Relaxed structures from a DFT study of a vacancy of Hf in HfO2 (Pca21)

They can include metastable forms and reference structures, such as a clean host or a free molecule. Learned potentials proposed many of the starting structures, and made any amorphous part.

A periodic cell (Hf47O96), relaxed in HSE06:
143
Lattice="-5.2461 -10.0602 5.0588 -5.2461 5.0301 -10.1176 5.2461 -5.0301 -10.1176" pbc="T T T"
Hf -0.158 -1.106 -17.769
O -1.388 -4.817 -16.434
O -1.387 0.215 -16.415
O -0.701 -2.152 -15.894
Hf 0.191 -3.822 -15.186
Hf -2.43 -1.173 -15.181
Hf -2.389 -6.111 -15.109
O -4.677 -7.95 -14.942
O -3.854 -5.209 -13.885
O -1.213 -4.812 -13.902
O -3.823 -0.186 -13.911
O -1.203 0.182 -13.906
O -4.48 -7.838 -13.537
O -4.555 -2.858 -13.387
O 0.719 -2.838 -13.384
O -1.926 -2.162 -13.356
O -1.898 -7.186 -13.34
Hf -2.759 -8.956 -12.687
Hf 2.472 -3.88 -12.66
Hf -0.164 -6.202 -12.635
Hf -5.457 -6.133 -12.629
Hf -2.806 -3.826 -12.615
Hf -0.171 -1.172 -12.647
Hf -2.805 1.188 -12.629
O 3.719 -4.973 -11.499
O -1.411 -9.87 -11.382
O -4.067 -5.185 -11.371
O 1.155 -5.16 -11.385
O -1.451 -4.848 -11.379
O -4.035 -0.201 -11.38
O -1.414 0.187 -11.383
O -4.032 -10.231 -11.342
O -3.39 -7.843 -10.963
O -5.954 -7.201 -10.883
O -0.695 -2.176 -10.853
O -0.718 -7.185 -10.823
O -3.343 -2.85 -10.828
O 2.027 -2.845 -10.847
O -5.959 -2.182 -10.837
O -3.294 2.105 -10.774
Hf -2.459 -11.234 -10.102
Hf -5.077 -8.884 -10.111
Hf 0.199 -8.844 -10.15
Hf -2.483 -6.218 -10.134
Hf 2.835 -6.146 -10.106
Hf 0.151 -3.863 -10.113
Hf -5.089 -3.849 -10.086
Hf -2.457 -1.161 -10.117
Hf -5.069 1.174 -10.09
O -1.21 -9.821 -8.863
O -3.849 -5.225 -8.853
O 1.343 -5.242 -8.864
O -1.231 -4.837 -8.859
O -1.226 0.171 -8.857
O -3.811 -10.235 -8.822
O -6.488 -4.853 -8.849
O 3.901 -4.901 -8.79
O -3.844 -0.225 -8.846
O -6.463 0.145 -8.849
O 0.769 -2.81 -8.379
O -1.858 -12.226 -8.278
O -4.499 -7.889 -8.303
O 0.709 -7.918 -8.295
O 3.361 -7.271 -8.326
O -7.136 -7.22 -8.34
O -1.93 -7.215 -8.328
O -4.549 -2.881 -8.288
O -7.189 -2.195 -8.271
O -1.911 -2.196 -8.326
O -4.549 2.14 -8.28
Hf -0.107 -11.162 -7.744
Hf 2.48 -8.873 -7.587
Hf -5.418 -6.2 -7.584
Hf -0.178 -6.214 -7.606
Hf -8.074 -3.96 -7.583
Hf -2.789 -3.872 -7.582
Hf 2.489 -3.908 -7.637
Hf -5.432 -1.193 -7.571
Hf -0.194 -1.19 -7.581
Hf -2.808 1.173 -7.597
Hf -2.788 -8.894 -7.547
O -9.083 -5.397 -6.442
O 1.208 -10.349 -6.311
O -4.074 -10.228 -6.296
O -1.378 -10.207 -6.293
O -4.004 -5.249 -6.32
O 1.231 -5.249 -6.332
O -1.393 -4.877 -6.326
O -6.6 -4.787 -6.314
O -4.039 -0.197 -6.316
O -1.405 0.19 -6.331
O 1.925 -7.934 -5.761
O -0.744 -7.305 -5.837
O -5.953 -7.182 -5.802
O -3.351 -2.859 -5.796
O 1.917 -2.866 -5.805
O -6.029 -2.183 -5.762
O -0.718 -2.201 -5.819
O -3.301 2.165 -5.764
O -3.307 -7.935 -5.745
O -8.633 -2.902 -5.44
Hf -5.131 -8.851 -5.05
Hf 0.188 -8.912 -5.052
Hf -7.751 -6.167 -5.057
Hf -5.062 -3.866 -5.058
Hf -2.448 -6.208 -5.049
Hf 0.196 -3.851 -5.046
Hf -2.447 -1.18 -5.049
Hf -2.619 -11.208 -4.943
O -3.887 -10.208 -3.768
O -1.253 -9.838 -3.792
O -3.825 -5.211 -3.799
O -6.441 -4.85 -3.793
O -1.194 -4.865 -3.809
O -3.841 -0.202 -3.796
O -1.21 0.189 -3.827
O -9.007 -5.333 -3.681
O -1.866 -12.222 -3.293
O 0.721 -2.845 -3.251
O -1.896 -2.207 -3.303
O -4.533 -7.873 -3.245
O -7.112 -7.244 -3.222
O -1.919 -7.184 -3.234
O -4.542 -2.861 -3.245
Hf -2.812 -8.842 -2.502
Hf -5.415 -6.203 -2.514
Hf -0.161 -6.189 -2.526
Hf -2.778 -3.841 -2.525
Hf -0.165 -1.127 -2.448
O -4.045 -10.249 -1.282
O -1.424 -9.874 -1.267
O -4.021 -5.214 -1.264
O -1.404 -4.849 -1.266
O -3.335 -7.891 -0.703
O -5.922 -7.161 -0.658
O -3.337 -2.831 -0.74
O -0.691 -2.195 -0.71
Hf -2.47 -11.259 -0.012
Hf -5.093 -8.903 -0.001
Hf -2.43 -6.216 0.006
O -3.842 -10.218 1.2
O -3.838 -5.215 1.243
O -4.541 -7.906 1.904

A periodic cell (Hf47O96, charge -4), relaxed in HSE06:
143
Lattice="-5.2461 -10.0602 5.0588 -5.2461 5.0301 -10.1176 5.2461 -5.0301 -10.1176" pbc="T T T"
Hf -0.166 -1.078 -17.788
O -1.413 -4.847 -16.443
O -1.379 0.223 -16.425
O -0.706 -2.159 -15.893
Hf -2.481 -6.235 -15.183
Hf 0.163 -3.843 -15.181
Hf -2.426 -1.162 -15.179
O -3.863 -5.244 -13.906
O -1.22 -4.82 -13.897
O -3.829 -0.187 -13.906
O -1.208 0.2 -13.911
O -1.938 -7.212 -13.367
O 0.677 -2.862 -13.37
O -1.935 -2.161 -13.353
O -4.547 -2.871 -13.349
O -4.554 -7.932 -12.894
Hf -2.856 -8.921 -12.656
Hf -0.166 -1.164 -12.654
Hf -5.433 -6.241 -12.612
Hf -0.194 -6.208 -12.648
Hf -2.807 -3.871 -12.65
Hf 2.452 -3.872 -12.631
Hf -2.806 1.192 -12.622
O 3.685 -5.016 -11.511
O -1.399 -9.87 -11.389
O -4.031 -5.23 -11.363
O 1.135 -5.2 -11.387
O -1.441 -4.847 -11.377
O -4.036 -0.207 -11.378
O -1.405 0.183 -11.394
O -4.027 -10.283 -11.34
O -0.696 -7.19 -10.813
O -3.329 -2.871 -10.826
O 1.884 -2.876 -10.828
O -5.936 -2.179 -10.845
O -0.717 -2.165 -10.842
O -3.288 2.093 -10.758
O -5.94 -7.132 -10.713
O -3.238 -7.97 -10.641
Hf -2.449 -11.225 -10.118
Hf -5.058 -8.866 -10.133
Hf 0.176 -8.902 -10.106
Hf -2.454 -6.217 -10.091
Hf 2.808 -6.168 -10.1
Hf -5.093 -3.872 -10.105
Hf 0.147 -3.859 -10.122
Hf -2.458 -1.17 -10.125
Hf -5.072 1.175 -10.088
O 1.333 -5.244 -8.866
O -1.219 0.183 -8.878
O -3.85 -10.26 -8.843
O -1.219 -9.88 -8.848
O -3.846 -5.225 -8.842
O -6.464 -4.854 -8.848
O 3.875 -4.891 -8.808
O -1.241 -4.832 -8.845
O -3.833 -0.217 -8.842
O -6.44 0.161 -8.848
O -1.943 -12.242 -8.332
O -4.567 -7.901 -8.256
O 0.692 -7.888 -8.288
O 3.355 -7.259 -8.322
O -7.19 -7.184 -8.266
O -4.529 -2.873 -8.298
O 0.703 -2.872 -8.31
O -7.12 -2.201 -8.343
O -1.913 -2.175 -8.32
O -4.556 2.149 -8.279
O -1.919 -7.166 -8.245
Hf -2.799 -8.887 -7.599
Hf 2.458 -8.887 -7.581
Hf -5.432 -6.196 -7.572
Hf -0.161 -6.19 -7.578
Hf -2.789 -3.859 -7.585
Hf 2.484 -3.887 -7.634
Hf -5.419 -1.188 -7.574
Hf -0.159 -1.169 -7.617
Hf -2.806 1.188 -7.591
Hf -0.198 -11.301 -7.505
Hf -8.109 -3.855 -7.511
O -9.088 -5.416 -6.439
O -1.4 0.183 -6.356
O -4.029 -10.243 -6.334
O 1.199 -10.203 -6.329
O -1.417 -9.757 -6.321
O -4.001 -5.224 -6.322
O 1.245 -5.209 -6.327
O -6.583 -4.782 -6.315
O -1.387 -4.819 -6.318
O -4.027 -0.185 -6.321
O -8.494 -2.756 -5.908
O -0.794 -12.125 -5.839
O -3.324 -7.877 -5.765
O 1.922 -7.876 -5.76
O -5.953 -7.186 -5.774
O -3.308 -2.859 -5.786
O -0.685 -2.162 -5.798
O -3.316 2.152 -5.76
O -0.674 -7.154 -5.737
O 1.938 -2.863 -5.743
O -5.887 -2.129 -5.735
Hf -2.392 -11.271 -5.069
Hf -5.073 -8.877 -5.068
Hf 0.155 -8.889 -5.062
Hf -7.742 -6.153 -5.066
Hf -2.438 -6.193 -5.055
Hf -5.067 -3.855 -5.058
Hf -2.434 -1.164 -5.055
Hf 0.195 -3.829 -5.04
O -3.866 -10.239 -3.808
O -1.232 -9.853 -3.8
O -3.817 -5.202 -3.795
O -6.444 -4.852 -3.811
O -1.197 -4.847 -3.792
O -3.84 -0.201 -3.793
O -1.215 0.205 -3.836
O -9.025 -5.329 -3.704
O -4.53 -7.88 -3.266
O -1.903 -2.205 -3.303
O -1.957 -12.184 -3.188
O -7.134 -7.23 -3.226
O -1.917 -7.196 -3.249
O -4.547 -2.863 -3.23
O 0.697 -2.861 -3.217
Hf -2.793 -8.905 -2.557
Hf -5.428 -6.2 -2.536
Hf -0.171 -6.206 -2.528
Hf -2.786 -3.838 -2.512
Hf -0.161 -1.11 -2.46
O -4.025 -10.251 -1.298
O -1.418 -9.853 -1.256
O -4.039 -5.226 -1.268
O -1.415 -4.86 -1.261
O -3.324 -7.887 -0.76
O -5.954 -7.195 -0.734
O -3.334 -2.86 -0.724
O -0.691 -2.202 -0.706
Hf -2.467 -11.217 0.024
Hf -5.071 -8.887 -0.024
Hf -2.451 -6.225 0.019
O -3.878 -10.222 1.211
O -3.796 -5.183 1.247
O -4.529 -7.858 1.733

A periodic cell (Hf47O96, charge -3, net moment 1 μB), relaxed in HSE06:
143
Lattice="-5.2461 -10.0602 5.0588 -5.2461 5.0301 -10.1176 5.2461 -5.0301 -10.1176" pbc="T T T"
Hf -0.148 -1.208 -17.732
O -1.422 -4.86 -16.457
O -1.399 0.211 -16.449
O -0.689 -2.187 -15.925
O 1.937 -2.904 -15.439
Hf -2.433 -6.208 -15.173
Hf 0.233 -3.887 -15.188
Hf -2.43 -1.174 -15.208
O -3.838 -0.206 -13.955
O -3.818 -5.216 -13.894
O -1.214 -4.859 -13.915
O -1.22 0.182 -13.939
O -1.91 -7.225 -13.355
O -1.938 -2.162 -13.391
O -4.534 -7.886 -13.348
O -4.544 -2.867 -13.343
O 0.614 -2.937 -13.196
Hf 2.426 -3.837 -12.669
Hf -2.802 1.153 -12.687
Hf -2.777 -8.913 -12.638
Hf -5.394 -6.202 -12.635
Hf -0.159 -6.194 -12.643
Hf -2.781 -3.84 -12.627
Hf -0.196 -1.191 -12.626
O -4.004 -0.166 -11.451
O -4.002 -10.28 -11.396
O -1.361 -9.83 -11.376
O -4.018 -5.221 -11.364
O 1.22 -5.218 -11.368
O -1.408 -4.852 -11.386
O 3.834 -4.815 -11.39
O -1.411 0.206 -11.426
O -3.332 2.18 -10.906
O -3.32 -7.905 -10.825
O -5.932 -7.197 -10.821
O -0.698 -7.18 -10.806
O -3.323 -2.859 -10.81
O 1.945 -2.872 -10.785
O -5.953 -2.176 -10.844
O -0.733 -2.18 -10.844
Hf -2.437 -11.27 -10.09
Hf -5.068 -8.912 -10.129
Hf 0.161 -8.883 -10.109
Hf -2.451 -6.202 -10.108
Hf 2.798 -6.191 -10.124
Hf -5.058 -3.838 -10.091
Hf 0.171 -3.832 -10.119
Hf -5.023 1.173 -10.056
Hf -2.473 -1.105 -10.046
O -4.047 -0.378 -8.978
O -1.092 0.057 -8.973
O -3.857 -10.262 -8.853
O 1.395 -5.22 -8.858
O -6.469 -4.85 -8.857
O -1.218 -4.841 -8.86
O 4.031 -4.836 -8.869
O -6.536 0.246 -8.854
O -1.222 -9.855 -8.835
O -3.838 -5.24 -8.837
O -4.603 2.285 -8.465
O -4.552 -7.905 -8.302
O 0.685 -7.901 -8.29
O -7.167 -7.194 -8.308
O -1.929 -7.203 -8.296
O 3.268 -7.157 -8.284
O 0.707 -2.854 -8.309
O -7.164 -2.167 -8.325
O -1.949 -2.181 -8.283
O -1.933 -12.16 -8.18
O -4.584 -2.929 -8.236
Hf -0.162 -11.23 -7.573
Hf -2.8 -8.904 -7.588
Hf 2.452 -8.885 -7.591
Hf -5.426 -6.212 -7.58
Hf -0.174 -6.201 -7.597
Hf 2.445 -3.853 -7.6
Hf -8.054 -3.838 -7.607
Hf -2.808 -3.846 -7.56
Hf -5.376 -1.121 -7.596
Hf -0.199 -1.126 -7.582
O -9.298 -5.219 -6.35
O -4.026 -10.268 -6.325
O 1.219 -10.241 -6.309
O -1.403 -9.848 -6.306
O -4.047 -5.241 -6.301
O 1.218 -5.221 -6.349
O -1.418 -4.875 -6.333
O -6.679 -4.849 -6.332
O -1.251 0.148 -6.285
O -4.092 -0.299 -6.239
O -3.319 -7.892 -5.785
O 1.923 -7.893 -5.764
O -5.97 -7.206 -5.767
O -0.688 -7.196 -5.766
O -8.582 -2.857 -5.791
O 1.933 -2.876 -5.773
O -0.74 -2.231 -5.812
O -0.672 -12.191 -5.726
O -3.326 -2.89 -5.742
O -5.982 -2.212 -5.749
Hf -2.459 -1.076 -5.153
Hf 0.168 -13.912 -5.063
Hf -5.087 -8.911 -5.062
Hf -7.752 -6.207 -5.123
Hf -2.452 -6.213 -5.055
Hf 0.163 -3.854 -5.079
Hf -2.439 -11.231 -5.05
Hf 0.182 -8.882 -5.045
Hf -5.062 -3.848 -5.046
O -3.771 -10.214 -3.802
O -1.181 -9.875 -3.782
O -9.074 -5.152 -3.841
O -3.807 -5.223 -3.767
O -6.455 -4.91 -3.777
O -1.203 -4.839 -3.802
O -3.845 -0.233 -3.754
O -1.246 0.219 -3.785
O -1.915 -7.204 -3.26
O 0.699 -2.854 -3.29
O -1.933 -2.157 -3.283
O -1.908 -12.219 -3.222
O -4.57 -7.903 -3.235
O -7.198 -6.9 -3.189
O -4.567 -2.898 -3.211
Hf -2.767 -8.893 -2.522
Hf -5.336 -6.209 -2.461
Hf -0.159 -6.187 -2.525
Hf -2.764 -3.825 -2.522
Hf -0.213 -1.184 -2.547
O -3.954 -10.279 -1.287
O -1.377 -9.861 -1.259
O -1.405 -4.864 -1.279
O -3.995 -5.198 -1.237
O -0.754 -2.186 -0.782
O -3.337 -7.879 -0.741
O -5.906 -7.154 -0.656
O -3.339 -2.851 -0.711
Hf -2.443 -11.233 -0.007
Hf -5.1 -8.929 -0.046
Hf -2.443 -6.194 0.008
O -3.852 -10.244 1.238
O -3.861 -5.228 1.274
O -4.561 -7.897 1.831

A periodic cell (Hf47O96, charge -2), relaxed in HSE06:
143
Lattice="-5.2461 -10.0602 5.0588 -5.2461 5.0301 -10.1176 5.2461 -5.0301 -10.1176" pbc="T T T"
Hf -0.159 -1.062 -17.781
O -1.404 -4.821 -16.435
O -1.376 0.234 -16.425
O -0.7 -2.146 -15.891
Hf -2.456 -6.132 -15.156
Hf 0.177 -3.817 -15.182
Hf -2.419 -1.148 -15.177
O -3.867 -5.231 -13.895
O -1.236 -4.815 -13.913
O -3.828 -0.186 -13.905
O -1.198 0.203 -13.906
O -1.947 -7.202 -13.402
O -4.551 -2.866 -13.358
O 0.706 -2.848 -13.364
O -1.926 -2.158 -13.346
O -4.547 -7.926 -12.894
Hf 2.475 -3.876 -12.661
Hf -2.849 -8.909 -12.636
Hf -5.421 -6.24 -12.604
Hf -0.19 -6.199 -12.647
Hf -2.808 -3.846 -12.627
Hf -0.17 -1.16 -12.649
Hf -2.812 1.195 -12.623
O 3.691 -5.011 -11.52
O -1.399 -9.875 -11.372
O -4.03 -5.222 -11.357
O 1.143 -5.167 -11.396
O -1.438 -4.841 -11.382
O -4.042 -0.198 -11.373
O -1.42 0.189 -11.386
O -4.015 -10.286 -11.317
O -0.702 -7.181 -10.835
O -3.336 -2.86 -10.828
O 2.031 -2.853 -10.832
O -5.948 -2.181 -10.841
O -0.691 -2.164 -10.839
O -3.302 2.115 -10.773
O -5.931 -7.137 -10.711
O -3.237 -7.961 -10.646
Hf -2.434 -11.224 -10.088
Hf -5.043 -8.868 -10.117
Hf 0.172 -8.874 -10.128
Hf -2.458 -6.213 -10.089
Hf 2.818 -6.157 -10.105
Hf -5.094 -3.869 -10.105
Hf 0.156 -3.862 -10.122
Hf -2.462 -1.163 -10.119
Hf -5.076 1.181 -10.082
O 1.336 -5.237 -8.871
O -1.231 -4.83 -8.854
O -1.223 0.173 -8.87
O -3.82 -10.262 -8.805
O -1.202 -9.844 -8.833
O -3.856 -5.227 -8.837
O 3.883 -4.881 -8.814
O -6.49 -4.842 -8.847
O -3.839 -0.214 -8.841
O -6.458 0.16 -8.847
O 0.741 -2.832 -8.36
O -1.839 -12.242 -8.263
O 0.71 -7.883 -8.31
O -7.183 -7.188 -8.28
O -1.921 -7.185 -8.255
O 3.369 -7.24 -8.326
O -4.547 -2.874 -8.301
O -7.152 -2.198 -8.32
O -1.923 -2.192 -8.325
O -4.555 2.157 -8.275
O -4.536 -7.914 -8.228
Hf -0.044 -11.264 -7.634
Hf -2.773 -8.913 -7.558
Hf 2.469 -8.849 -7.58
Hf -5.436 -6.208 -7.582
Hf -0.169 -6.2 -7.589
Hf -8.107 -3.934 -7.616
Hf -2.808 -3.865 -7.578
Hf 2.49 -3.9 -7.644
Hf -5.441 -1.191 -7.58
Hf -0.196 -1.192 -7.599
Hf -2.816 1.19 -7.589
O -9.106 -5.37 -6.449
O -1.423 0.166 -6.357
O -4.066 -10.233 -6.296
O -1.403 -10.123 -6.295
O 1.229 -10.144 -6.336
O -4.026 -5.238 -6.314
O 1.231 -5.216 -6.331
O -1.406 -4.851 -6.319
O -6.634 -4.763 -6.313
O -4.058 -0.193 -6.314
O -8.845 -2.637 -5.952
O 0.215 -12.467 -5.913
O 1.924 -7.856 -5.752
O -5.956 -7.164 -5.781
O -0.721 -7.25 -5.799
O 1.927 -2.865 -5.778
O -3.371 -2.847 -5.801
O -6.059 -2.189 -5.775
O -0.718 -2.193 -5.818
O -3.294 -7.933 -5.734
O -3.298 2.15 -5.737
Hf -5.119 -8.843 -5.061
Hf -2.452 -6.202 -5.05
Hf -7.765 -6.144 -5.06
Hf -5.093 -3.865 -5.054
Hf -2.457 -1.174 -5.054
Hf -2.573 -11.199 -4.953
Hf 0.167 -8.892 -5.04
Hf 0.191 -3.841 -5.043
O -3.885 -10.225 -3.795
O -1.254 -9.847 -3.806
O -3.828 -5.202 -3.796
O -6.454 -4.853 -3.801
O -1.199 -4.859 -3.803
O -3.851 -0.204 -3.797
O -1.211 0.194 -3.848
O -9.023 -5.31 -3.695
O -4.535 -7.878 -3.263
O -1.911 -2.211 -3.312
O -1.92 -12.197 -3.24
O -7.131 -7.241 -3.242
O -1.911 -7.187 -3.25
O -4.561 -2.856 -3.247
O 0.698 -2.857 -3.237
Hf -2.786 -8.87 -2.538
Hf -5.435 -6.199 -2.53
Hf -0.168 -6.191 -2.522
Hf -2.792 -3.839 -2.514
Hf -0.171 -1.122 -2.461
O -4.036 -10.261 -1.313
O -1.42 -9.863 -1.259
O -4.039 -5.221 -1.26
O -1.419 -4.859 -1.264
O -3.321 -7.888 -0.781
O -5.956 -7.198 -0.729
O -3.339 -2.847 -0.735
O -0.696 -2.202 -0.716
Hf -5.082 -8.905 -0.059
Hf -2.465 -11.245 -0.005
Hf -2.452 -6.231 0.009
O -3.867 -10.242 1.189
O -3.819 -5.207 1.262
O -4.467 -7.875 1.639

A periodic cell (Hf47O96, charge -1, net moment 1 μB), relaxed in HSE06:
143
Lattice="-5.2461 -10.0602 5.0588 -5.2461 5.0301 -10.1176 5.2461 -5.0301 -10.1176" pbc="T T T"
Hf -0.184 -1.183 -17.695
O -1.417 -4.837 -16.441
O -1.384 0.271 -16.435
O -0.706 -2.129 -15.892
O -3.303 -2.91 -15.832
Hf -2.46 -6.19 -15.175
Hf 0.121 -3.811 -15.167
Hf -2.517 -1.114 -15.174
O -3.846 -5.248 -13.901
O -1.231 -4.856 -13.922
O -1.209 0.182 -13.921
O -3.778 -0.277 -13.815
O -4.557 -7.911 -13.353
O -1.926 -7.223 -13.38
O 0.711 -2.844 -13.364
O -4.554 -2.877 -13.332
O -1.882 -2.208 -13.348
Hf -2.812 -3.847 -12.653
Hf -2.804 -8.899 -12.632
Hf -5.436 -6.221 -12.635
Hf -0.199 -6.222 -12.649
Hf 2.455 -3.835 -12.637
Hf -0.186 -1.162 -12.645
Hf -2.848 1.156 -12.636
O -4.02 -10.275 -11.37
O -1.401 -9.894 -11.375
O -4.048 -5.227 -11.373
O 1.205 -5.227 -11.422
O -1.415 -4.853 -11.404
O 3.826 -4.836 -11.374
O -1.392 0.193 -11.375
O -4.013 -0.224 -11.321
O -3.37 -7.88 -10.854
O -0.72 -7.229 -10.874
O -6.066 -7.217 -10.822
O -3.291 -2.877 -10.803
O 1.925 -2.868 -10.849
O -5.943 -2.143 -10.83
O -0.693 -2.147 -10.813
O -3.238 2.099 -10.648
Hf 0.156 -3.873 -10.158
Hf -2.449 -11.239 -10.102
Hf -5.085 -8.901 -10.11
Hf 0.193 -8.879 -10.101
Hf -2.452 -6.207 -10.11
Hf 2.779 -6.231 -10.134
Hf -5.049 -3.806 -10.129
Hf -2.446 -1.158 -10.105
Hf -5.046 1.186 -10.116
O -3.829 -10.233 -8.857
O -1.197 -9.892 -8.86
O -3.849 -5.234 -8.853
O 1.383 -5.219 -8.939
O -6.472 -4.816 -8.855
O -1.211 -4.838 -8.899
O 4.001 -4.845 -8.853
O -3.816 -0.201 -8.804
O -6.447 0.195 -8.849
O -1.201 0.22 -8.846
O -1.907 -7.234 -8.361
O 0.748 -2.868 -8.367
O -1.917 -12.211 -8.287
O -4.554 -7.89 -8.298
O 0.703 -7.887 -8.3
O -7.171 -7.192 -8.323
O 3.314 -7.187 -8.282
O -4.537 -2.848 -8.308
O -7.172 -2.163 -8.287
O -1.843 -2.179 -8.27
O -4.535 2.14 -8.221
Hf 2.427 -3.971 -7.664
Hf -0.086 -1.15 -7.718
Hf -0.163 -11.222 -7.579
Hf -2.782 -8.871 -7.579
Hf 2.436 -8.868 -7.565
Hf -5.414 -6.203 -7.572
Hf -2.773 -3.878 -7.602
Hf -8.058 -3.837 -7.552
Hf -5.417 -1.162 -7.586
Hf -2.788 1.156 -7.55
Hf -0.165 -6.152 -7.517
O 1.398 -5.35 -6.453
O -1.527 -4.977 -6.449
O -4.022 -10.252 -6.325
O 1.21 -10.257 -6.313
O -1.406 -9.881 -6.321
O -9.274 -5.222 -6.295
O -4.083 -5.166 -6.33
O -6.676 -4.838 -6.325
O -4.068 -0.171 -6.289
O -1.376 -0.125 -6.298
O -0.703 -12.24 -5.77
O -3.333 -7.874 -5.793
O -5.938 -7.17 -5.764
O -0.692 -7.221 -5.771
O -8.586 -2.858 -5.767
O -3.212 -2.85 -5.775
O 1.607 -2.772 -5.759
O -5.939 -2.166 -5.779
O 0.345 -2.43 -5.73
O -3.291 2.117 -5.726
Hf -2.44 -11.252 -5.057
Hf -5.06 -8.861 -5.089
Hf -2.418 -6.148 -5.05
Hf -5.09 -3.862 -5.058
Hf 0.158 -13.931 -5.046
Hf 0.173 -8.878 -5.025
Hf -7.704 -6.212 -5.03
Hf -2.602 -1.136 -4.938
O -3.836 -10.242 -3.813
O -1.218 -9.907 -3.786
O -9.104 -5.229 -3.776
O -3.909 -5.244 -3.808
O -1.357 -4.885 -3.755
O -6.476 -4.832 -3.792
O -3.897 -0.155 -3.779
O -1.262 0.215 -3.809
O -1.883 -7.249 -3.264
O -4.5 -2.827 -3.305
O -1.936 -12.247 -3.225
O -4.539 -7.906 -3.238
O -7.17 -7.19 -3.195
O -1.914 -2.145 -3.249
O 0.71 -2.884 -2.791
Hf -0.158 -6.099 -2.604
Hf -2.757 -3.907 -2.584
Hf -2.774 -8.857 -2.526
Hf -5.417 -6.21 -2.529
Hf -0.177 -1.207 -2.481
O -4.01 -10.258 -1.274
O -1.383 -9.836 -1.254
O -4.012 -5.237 -1.268
O -1.376 -4.802 -1.248
O -3.317 -7.905 -0.692
O -5.968 -7.277 -0.738
O -3.322 -2.874 -0.729
O -0.685 -2.115 -0.599
Hf -5.07 -8.914 0.021
Hf -2.421 -6.191 -0.001
Hf -2.384 -11.115 0.072
O -3.858 -10.26 1.288
O -3.827 -5.222 1.272
O -4.557 -7.902 1.814

A periodic cell (Hf47O96, net moment 2 μB), relaxed in HSE06:
143
Lattice="-5.2461 -10.0602 5.0588 -5.2461 5.0301 -10.1176 5.2461 -5.0301 -10.1176" pbc="T T T"
Hf -0.157 -1.191 -17.696
O -1.366 0.263 -16.46
O -1.406 -4.822 -16.445
O -3.307 -2.872 -15.861
O -0.695 -2.123 -15.891
Hf -2.447 -6.176 -15.179
Hf 0.132 -3.807 -15.169
Hf -2.505 -1.102 -15.18
O -3.838 -5.236 -13.91
O -1.221 -4.848 -13.923
O -1.203 0.193 -13.93
O -3.764 -0.258 -13.819
O -4.55 -7.905 -13.357
O -1.918 -7.216 -13.388
O 0.719 -2.841 -13.358
O -1.874 -2.196 -13.351
O -4.541 -2.869 -13.341
Hf -0.19 -6.219 -12.651
Hf -2.797 -3.844 -12.661
Hf -0.174 -1.156 -12.652
Hf -2.791 -8.892 -12.634
Hf -5.426 -6.215 -12.643
Hf 2.457 -3.826 -12.631
Hf -2.821 1.157 -12.63
O -4.008 -10.268 -11.372
O -1.391 -9.893 -11.38
O -4.036 -5.227 -11.379
O 1.207 -5.22 -11.422
O -1.401 -4.839 -11.399
O 3.828 -4.834 -11.378
O -1.38 0.196 -11.383
O -4.007 -0.214 -11.332
O -3.381 -7.863 -10.86
O -6.137 -7.239 -10.853
O -0.72 -7.23 -10.882
O -3.278 -2.869 -10.815
O 1.933 -2.873 -10.818
O -5.939 -2.136 -10.84
O -0.67 -2.134 -10.795
O -3.248 2.116 -10.683
Hf 2.786 -6.251 -10.155
Hf -2.441 -11.236 -10.104
Hf -5.077 -8.895 -10.12
Hf 0.197 -8.88 -10.107
Hf -2.438 -6.202 -10.11
Hf 0.161 -3.868 -10.147
Hf -5.023 -3.789 -10.143
Hf -2.439 -1.151 -10.112
Hf -5.045 1.177 -10.116
Hf -7.592 -6.017 -10.028
O 1.402 -5.23 -8.954
O -3.828 -10.226 -8.864
O -1.195 -9.883 -8.865
O -3.841 -5.224 -8.859
O 4.03 -4.865 -8.881
O -6.459 -4.798 -8.862
O -1.194 -4.832 -8.893
O -6.448 0.192 -8.858
O -1.199 0.232 -8.867
O -3.808 -0.195 -8.813
O -7.169 -7.193 -8.36
O -1.894 -7.22 -8.357
O -1.918 -12.201 -8.281
O -4.548 -7.879 -8.311
O 0.712 -7.872 -8.311
O 3.326 -7.181 -8.293
O 0.767 -2.879 -8.259
O -4.528 -2.836 -8.32
O -7.168 -2.157 -8.297
O -1.835 -2.17 -8.278
O -4.525 2.138 -8.235
Hf 2.503 -4.009 -7.742
Hf -0.094 -1.124 -7.747
Hf -0.155 -11.211 -7.587
Hf -2.772 -8.863 -7.59
Hf 2.441 -8.862 -7.577
Hf -5.401 -6.199 -7.57
Hf -2.773 -3.871 -7.607
Hf -5.411 -1.156 -7.59
Hf -2.78 1.163 -7.555
Hf -0.145 -6.135 -7.508
Hf -8.057 -3.814 -7.544
O -1.525 -4.97 -6.453
O 1.409 -5.238 -6.445
O -4.008 -10.247 -6.331
O 1.221 -10.242 -6.32
O -1.392 -9.862 -6.328
O -9.273 -5.206 -6.289
O -4.079 -5.161 -6.335
O -6.675 -4.839 -6.335
O -4.055 -0.167 -6.295
O -1.356 -0.09 -6.311
O -0.696 -12.23 -5.782
O -3.326 -7.866 -5.799
O -5.937 -7.173 -5.779
O -0.674 -7.198 -5.769
O -8.583 -2.841 -5.773
O -3.22 -2.84 -5.784
O -5.939 -2.162 -5.791
O -0.256 -2.602 -5.673
O -3.287 2.126 -5.735
O 0.81 -2.943 -5.228
Hf -2.426 -11.24 -5.072
Hf -5.047 -8.854 -5.099
Hf -2.413 -6.143 -5.058
Hf -5.086 -3.853 -5.06
Hf 0.175 -13.911 -5.049
Hf 0.183 -8.868 -5.033
Hf -7.7 -6.204 -5.034
Hf -2.594 -1.13 -4.947
O -3.829 -10.24 -3.817
O -1.21 -9.909 -3.794
O -9.088 -5.222 -3.777
O -3.902 -5.246 -3.813
O -1.344 -4.886 -3.762
O -6.468 -4.829 -3.798
O -3.883 -0.15 -3.782
O -1.25 0.214 -3.81
O -1.877 -7.258 -3.272
O -4.49 -2.823 -3.311
O -1.899 -2.144 -3.257
O -1.925 -12.254 -3.244
O -4.534 -7.921 -3.226
O -7.162 -7.19 -3.208
O 0.733 -2.85 -2.841
Hf -0.147 -6.099 -2.61
Hf -2.751 -3.909 -2.591
Hf -2.757 -8.858 -2.54
Hf -5.412 -6.21 -2.532
Hf -0.179 -1.172 -2.467
O -1.353 -9.817 -1.264
O -4 -5.253 -1.272
O -1.371 -4.804 -1.254
O -3.984 -10.421 -1.239
O -3.306 -7.959 -0.697
O -5.956 -7.276 -0.734
O -3.321 -2.881 -0.747
O -0.679 -2.127 -0.625
Hf -5.063 -8.921 0.015
Hf -2.418 -6.199 -0.01
O -3.851 -10.247 1.3
O -3.823 -5.216 1.263
O -4.558 -7.895 1.801
